Relaxed structures: NiAl(110) on Ti-ended CaTiO3(010) (orthorhombic perovskite structure)

The metal film is strained to fit the substrate, and the learned potential PET-MAD placed it. DFT then relaxed the substrate's upper half and the film's two nearest planes, with the rest of the film rigid.

The substrate's slab alone (24 Ca, 72 O and 24 Ti atoms), relaxed in r2SCAN+rVV10:
120
Lattice="0 5.4347 0 -16.0515 0 0 0 0 33.1179" pbc="T T F"
O -13.03 2.584 5.5
O -7.679 2.584 5.5
O -2.329 2.584 5.5
O -11.046 5.302 5.5
O -5.696 5.302 5.5
O -0.345 5.302 5.5
Ca -13.29 0.269 5.69
Ca -7.94 0.269 5.69
Ca -2.589 0.269 5.69
Ca -10.785 2.986 5.691
Ca -5.434 2.986 5.691
Ca -0.084 2.986 5.691
O -14.973 1.613 7.121
O -9.622 1.613 7.121
O -4.272 1.613 7.121
O -14.453 4.331 7.121
O -9.102 4.331 7.121
O -3.752 4.331 7.121
Ti -10.699 0.054 7.351
Ti -5.349 0.054 7.351
Ti 0.002 0.054 7.351
Ti -13.376 2.772 7.351
Ti -8.026 2.772 7.351
Ti -2.675 2.772 7.351
O -12.295 1.084 7.67
O -6.944 1.084 7.67
O -1.594 1.084 7.67
O -11.78 3.801 7.67
O -6.43 3.801 7.67
O -1.079 3.801 7.67
O -15.653 0.097 9.313
O -10.303 0.097 9.313
O -4.952 0.097 9.313
Ca -10.735 2.488 9.345
Ca -5.385 2.488 9.345
Ca -0.034 2.488 9.345
O -13.774 2.814 9.313
O -8.423 2.814 9.313
O -3.073 2.814 9.313
Ca -13.341 5.206 9.345
Ca -7.991 5.206 9.345
Ca -2.64 5.206 9.345
O -12.258 1.139 10.911
O -6.907 1.139 10.911
O -1.557 1.139 10.911
O -11.819 3.857 10.911
O -6.469 3.857 10.911
O -1.118 3.857 10.911
Ti -13.381 2.702 11.201
Ti -8.031 2.702 11.201
Ti -2.68 2.702 11.201
Ti -16.047 5.419 11.201
Ti -10.696 5.419 11.201
Ti -5.346 5.419 11.201
O -14.934 1.579 11.523
O -9.584 1.579 11.523
O -4.233 1.579 11.523
O -14.494 4.296 11.523
O -9.143 4.296 11.523
O -3.793 4.296 11.523
Ca -13.432 0.235 13.14
Ca -8.082 0.235 13.14
Ca -2.731 0.235 13.14
O -12.95 2.604 13.118
O -7.6 2.604 13.118
O -2.249 2.604 13.118
Ca -15.996 2.952 13.139
Ca -10.646 2.952 13.139
Ca -5.295 2.952 13.139
O -11.128 5.321 13.118
O -5.778 5.321 13.118
O -0.427 5.321 13.118
O -14.922 1.532 14.683
O -9.571 1.532 14.683
O -4.221 1.532 14.683
O -14.508 4.25 14.683
O -9.158 4.25 14.683
O -3.807 4.25 14.683
Ti -10.723 0.068 14.989
Ti -5.372 0.068 14.989
Ti -0.021 0.068 14.989
Ti -13.357 2.785 14.989
Ti -8.007 2.785 14.989
Ti -2.656 2.785 14.989
O -12.254 1.116 15.343
O -6.903 1.116 15.343
O -1.553 1.116 15.343
O -11.826 3.834 15.343
O -6.475 3.834 15.343
O -1.125 3.834 15.343
O -15.619 0.071 16.919
O -10.269 0.071 16.919
O -4.918 0.071 16.919
O -13.811 2.788 16.919
O -8.461 2.788 16.919
O -3.11 2.788 16.919
Ca -10.793 2.539 17.064
Ca -5.443 2.539 17.064
Ca -0.092 2.539 17.064
Ca -13.287 5.256 17.064
Ca -7.936 5.256 17.064
Ca -2.586 5.256 17.064
O -12.168 1.285 18.559
O -6.818 1.285 18.559
O -1.468 1.285 18.559
O -11.912 4.002 18.559
O -6.561 4.002 18.559
O -1.211 4.002 18.559
Ti -13.477 2.629 18.724
Ti -8.127 2.629 18.724
Ti -2.776 2.629 18.724
Ti -15.954 5.346 18.724
Ti -10.603 5.346 18.724
Ti -5.253 5.346 18.724
O -14.885 1.545 19.09
O -9.535 1.545 19.09
O -4.184 1.545 19.09
O -14.546 4.263 19.09
O -9.195 4.263 19.09
O -3.845 4.263 19.09

The strained film alone (32 Al and 32 Ni atoms), relaxed in r2SCAN+rVV10:
64
Lattice="0 5.4347 0 -16.0515 0 0 0 0 33.1179" pbc="T T F"
Al -14.708 0.615 21.096
Al -10.696 0.615 21.096
Al -6.683 0.615 21.096
Al -2.67 0.615 21.096
Al -14.708 3.333 21.096
Al -10.696 3.333 21.096
Al -6.683 3.333 21.096
Al -2.67 3.333 21.096
Ni -12.702 1.974 21.315
Ni -8.689 1.974 21.315
Ni -4.676 1.974 21.315
Ni -0.663 1.974 21.315
Ni -12.702 4.691 21.315
Ni -8.689 4.691 21.315
Ni -4.676 4.691 21.315
Ni -0.663 4.691 21.315
Al -12.703 0.615 23.275
Al -8.69 0.615 23.275
Al -4.677 0.615 23.275
Al -0.664 0.615 23.275
Ni -14.71 1.974 23.287
Ni -10.697 1.974 23.287
Ni -6.684 1.974 23.287
Ni -2.671 1.974 23.287
Al -12.703 3.332 23.275
Al -8.69 3.332 23.275
Al -4.677 3.332 23.275
Al -0.664 3.332 23.275
Ni -14.71 4.691 23.287
Ni -10.697 4.691 23.287
Ni -6.684 4.691 23.287
Ni -2.671 4.691 23.287
Al -14.71 0.615 25.341
Al -10.698 0.615 25.341
Al -6.685 0.615 25.341
Al -2.672 0.615 25.341
Ni -12.704 1.974 25.341
Ni -8.691 1.974 25.341
Ni -4.678 1.974 25.341
Ni -0.666 1.974 25.341
Al -14.71 3.332 25.341
Al -10.698 3.332 25.341
Al -6.685 3.332 25.341
Al -2.672 3.332 25.341
Ni -12.704 4.691 25.341
Ni -8.691 4.691 25.341
Ni -4.678 4.691 25.341
Ni -0.666 4.691 25.341
Al -12.704 0.615 27.362
Al -8.691 0.615 27.362
Al -4.678 0.615 27.362
Al -0.666 0.615 27.362
Ni -14.71 1.974 27.362
Ni -10.698 1.974 27.362
Ni -6.685 1.974 27.362
Ni -2.672 1.974 27.362
Al -12.704 3.332 27.362
Al -8.691 3.332 27.362
Al -4.678 3.332 27.362
Al -0.666 3.332 27.362
Ni -14.71 4.691 27.362
Ni -10.698 4.691 27.362
Ni -6.685 4.691 27.362
Ni -2.672 4.691 27.362
